Relaxed surfaces of SnTe7La6 (R3)

Miller indices refer to the conventional cell with roughly a = 13.7 Å, c = 8.3 Å. A slab's termination, or an adsorbate's site, needn't be the most stable one. Unless it was free, the lattice is the bulk crystal's, which may come from another functional.

A (02-21) slab (12 La, 2 Sn and 14 Te atoms), relaxed in RPBE with the first 11 atoms held:
28
Lattice="9.8037 0 0 0.0346 9.8036 0 0 0 25.4461" pbc="T T F"
Sn 4.14 4.126 11.213
Te 0.753 5.638 11.251
La 1.295 2.469 11.983
La 3.702 7.276 11.978
Te 4.172 0.739 12.724
Te 0.773 9.071 12.722
La 7.376 0.001 13.272
Te 8.117 3.202 13.702
Te 6.638 6.614 13.692
La 4.915 3.685 14.36
La 0.027 6.197 14.455
Te 5.842 3.793 7.822
La 2.954 4.762 8.488
Te 1.798 1.79 8.755
Te 3.061 7.984 8.774
La 4.955 1.145 9.547
La 0.098 8.879 9.669
Te 6.759 8.065 10.182
Te 8.149 1.691 10.367
La 7.216 4.814 10.706
Te 1.751 3.14 15.296
La 2.45 0.012 15.392
Te 3.288 6.69 15.354
Sn 9.267 8.991 16.143
Te 5.526 1.026 16.408
La 8.582 2.244 16.638
La 6.43 7.672 16.64
Te 8.116 5.226 17.446

A (02-21) slab (12 La, 2 Sn and 14 Te atoms), relaxed in RPBE with the first 18 atoms held:
28
Lattice="9.8037 0 0 0.0346 9.8036 0 0 0 25.4461" pbc="T T F"
Te 5.842 3.793 6.572
La 2.954 4.762 7.238
Te 1.798 1.79 7.505
Te 3.061 7.984 7.524
La 4.955 1.145 8.297
La 0.098 8.879 8.419
Te 6.759 8.065 8.932
Te 8.149 1.691 9.117
La 7.216 4.814 9.456
Sn 4.14 4.126 9.963
Te 0.753 5.638 10.001
La 1.295 2.469 10.733
La 3.702 7.276 10.728
Te 4.172 0.739 11.474
Te 0.773 9.071 11.472
La 7.376 0.001 12.022
Te 6.638 6.614 12.442
Te 8.117 3.202 12.452
La 4.866 3.776 13.115
La 0.023 6.014 13.472
Te 1.729 3.11 14.108
Te 3.278 6.669 14.136
La 2.467 9.79 14.13
Sn 9.257 8.943 14.933
Te 5.486 1.022 15.151
La 8.526 2.181 15.394
La 6.408 7.68 15.398
Te 8.024 5.163 16.246

A (02-21) slab with H added as an adsorbate (1 H, 12 La, 2 Sn and 14 Te atoms), relaxed in RPBE with the first 18 atoms held:
29
Lattice="9.8037 0 0 0.0346 9.8036 0 0 0 25.4461" pbc="T T F"
Te 5.842 3.793 6.572
La 2.954 4.762 7.238
Te 1.798 1.79 7.505
Te 3.061 7.984 7.524
La 4.955 1.145 8.297
La 0.098 8.879 8.419
Te 6.759 8.065 8.932
Te 8.149 1.691 9.117
La 7.216 4.814 9.456
Sn 4.14 4.126 9.963
Te 0.753 5.638 10.001
La 1.295 2.469 10.733
La 3.702 7.276 10.728
Te 4.172 0.739 11.474
Te 0.773 9.071 11.472
La 7.376 0.001 12.022
Te 6.638 6.614 12.442
Te 8.117 3.202 12.452
La 4.863 3.796 13.137
La 0.029 5.896 13.489
La 2.56 0.007 14.127
Te 1.718 3.083 14.151
Te 3.304 6.651 14.166
Sn 9.358 8.903 14.746
Te 5.485 1.045 15.158
La 8.528 2.142 15.412
La 6.445 7.718 15.385
Te 7.976 5.118 16.243
H 8.229 9.37 16.234

A (02-21) slab with H added as an adsorbate (1 H, 12 La, 2 Sn and 14 Te atoms, net moment 1 μB), relaxed in RPBE with the first 19 atoms held:
29
Lattice="9.8037 0 0 0.0346 9.8036 0 0 0 25.4461" pbc="T T F"
Te 8.116 5.226 6.75
La 8.582 2.244 7.558
La 6.43 7.672 7.556
Te 5.526 1.026 7.788
Sn 9.267 8.991 8.053
La 2.45 0.012 8.804
Te 3.288 6.69 8.842
Te 1.751 3.14 8.9
La 0.027 6.197 9.741
La 4.915 3.685 9.836
Te 8.117 3.202 10.494
Te 6.638 6.614 10.504
La 7.376 0.001 10.924
Te 4.172 0.739 11.472
Te 0.773 9.071 11.474
La 1.295 2.469 12.214
La 3.702 7.276 12.218
Te 0.753 5.638 12.945
Sn 4.14 4.126 12.984
La 7.307 4.865 13.329
Te 8.167 1.695 13.848
Te 6.826 8.065 13.918
La 4.951 1.113 14.573
La 0.218 8.685 14.683
Te 3.32 8.085 15.322
Te 1.815 1.801 15.404
La 2.36 5.046 15.603
Te 5.458 4.044 15.898
H 0.562 6.67 15.919

A (02-21) slab with H added as an adsorbate (1 H, 12 La, 2 Sn and 14 Te atoms), relaxed in RPBE with the first 19 atoms held:
29
Lattice="9.8037 0 0 0.0346 9.8036 0 0 0 25.4461" pbc="T T F"
Te 8.116 5.226 6.75
La 8.582 2.244 7.558
La 6.43 7.672 7.556
Te 5.526 1.026 7.788
Sn 9.267 8.991 8.053
La 2.45 0.012 8.804
Te 3.288 6.69 8.842
Te 1.751 3.14 8.9
La 0.027 6.197 9.741
La 4.915 3.685 9.836
Te 8.117 3.202 10.494
Te 6.638 6.614 10.504
La 7.376 0.001 10.924
Te 4.172 0.739 11.472
Te 0.773 9.071 11.474
La 1.295 2.469 12.214
La 3.702 7.276 12.218
Te 0.753 5.638 12.945
Sn 4.14 4.126 12.984
H 5.729 3.039 13.212
La 7.285 4.794 13.468
Te 8.258 1.688 13.826
Te 6.802 8.064 14.012
La 0.155 8.888 14.543
La 5.058 1.166 14.627
Te 3.091 7.932 15.43
Te 1.882 1.757 15.471
La 2.962 4.735 15.755
Te 5.858 3.814 16.368

A (02-21) slab with H added as an adsorbate (1 H, 12 La, 2 Sn and 14 Te atoms, net moment 1 μB), relaxed in RPBE with the first 18 atoms held:
29
Lattice="9.8037 0 0 0.0346 9.8036 0 0 0 25.4461" pbc="T T F"
Te 5.842 3.793 6.572
La 2.954 4.762 7.238
Te 1.798 1.79 7.505
Te 3.061 7.984 7.524
La 4.955 1.145 8.297
La 0.098 8.879 8.419
Te 6.759 8.065 8.932
Te 8.149 1.691 9.117
La 7.216 4.814 9.456
Sn 4.14 4.126 9.963
Te 0.753 5.638 10.001
La 1.295 2.469 10.733
La 3.702 7.276 10.728
Te 4.172 0.739 11.474
Te 0.773 9.071 11.472
La 7.376 0.001 12.022
Te 6.638 6.614 12.442
Te 8.117 3.202 12.452
La 4.878 3.745 13.065
La 9.813 6.006 13.385
Te 3.239 6.505 13.925
Te 1.773 3.007 14.113
La 2.715 9.66 14.362
Sn 9.317 8.913 14.912
Te 5.704 1.148 15.011
La 8.656 2.307 15.401
La 6.114 7.713 15.372
H 4.067 8.609 15.928
Te 8.096 5.325 16.219

A (02-21) slab (12 La, 2 Sn and 14 Te atoms), relaxed in RPBE with the first 19 atoms held:
28
Lattice="9.8037 0 0 0.0346 9.8036 0 0 0 25.4461" pbc="T T F"
Te 8.116 5.226 6.75
La 8.582 2.244 7.558
La 6.43 7.672 7.556
Te 5.526 1.026 7.788
Sn 9.267 8.991 8.053
La 2.45 0.012 8.804
Te 3.288 6.69 8.842
Te 1.751 3.14 8.9
La 0.027 6.197 9.741
La 4.915 3.685 9.836
Te 8.117 3.202 10.494
Te 6.638 6.614 10.504
La 7.376 0.001 10.924
Te 4.172 0.739 11.472
Te 0.773 9.071 11.474
La 1.295 2.469 12.214
La 3.702 7.276 12.218
Te 0.753 5.638 12.945
Sn 4.14 4.126 12.984
La 7.213 4.819 13.486
Te 8.141 1.699 13.827
Te 6.754 8.066 14.028
La 0.087 8.89 14.525
La 4.947 1.147 14.648
Te 1.792 1.789 15.443
Te 3.047 7.987 15.416
La 2.936 4.767 15.704
Te 5.826 3.803 16.361
